Relaxed point defects in YCoAl (Imma)

Each is one defect in a periodic cell, named by the atoms that it adds and removes. Nearby atoms may have rearranged, and its site needn't be the most stable one. Unless it was free, the lattice is the bulk crystal's, which may come from another functional.

One Y vacancy (Al16Co16Y15, net moment 0.6 μB), relaxed in r2SCAN:
47
Lattice="5.4613 -5.3952 7.1672 -10.9227 0 -14.3344 10.9415 0 -0.0144" pbc="T T T"
Co -8.121 -0.262 -10.687
Co -2.787 -0.255 -10.69
Y 0.022 -1.21 -9.899
Y -5.453 -1.348 -9.809
Al -4.113 -4.046 -8.827
Al 1.392 -4.046 -8.76
Al 4.158 -4.046 -8.819
Al -1.334 -4.046 -8.742
Y -2.704 -1.401 -8.126
Y 2.741 -1.393 -8.136
Co 0.024 -2.425 -7.288
Co -5.456 -2.382 -7.204
Y 3.382 -4.046 -5.772
Y -3.396 -4.046 -5.741
Al -1.382 -1.317 -5.396
Al 1.392 -1.327 -5.409
Al 4.107 -1.188 -5.38
Al 6.833 -1.198 -5.39
Y -0.007 -4.046 -4.864
Co -2.659 -2.435 -3.519
Co 2.674 -2.443 -3.522
Y 5.484 -1.488 -2.732
Y 0.008 -1.35 -2.642
Al -1.355 -4.046 -1.961
Al 1.357 -4.046 -1.954
Al 4.033 -4.046 -2.012
Al 6.92 -4.046 -2.046
Y 2.757 -1.297 -0.959
Y 8.203 -1.305 -0.969
Co 5.475 -5.302 -0.092
Co 5.475 -2.791 -0.092
Co 5.485 -0.273 -0.121
Co -0.003 -5.297 -0.011
Co -0.003 -2.796 -0.011
Co 0.006 -0.316 -0.037
Y 8.178 -4.046 0.843
Y 2.723 -4.046 0.869
Al 9.568 -1.509 1.787
Al 12.294 -1.499 1.777
Al 4.08 -1.381 1.771
Al 6.854 -1.371 1.758
Y 5.462 -4.046 2.645
Y 10.924 -4.046 2.753
Co 8.191 -5.282 3.59
Co 13.667 -5.294 3.577
Co 8.191 -2.81 3.59
Co 13.667 -2.799 3.577
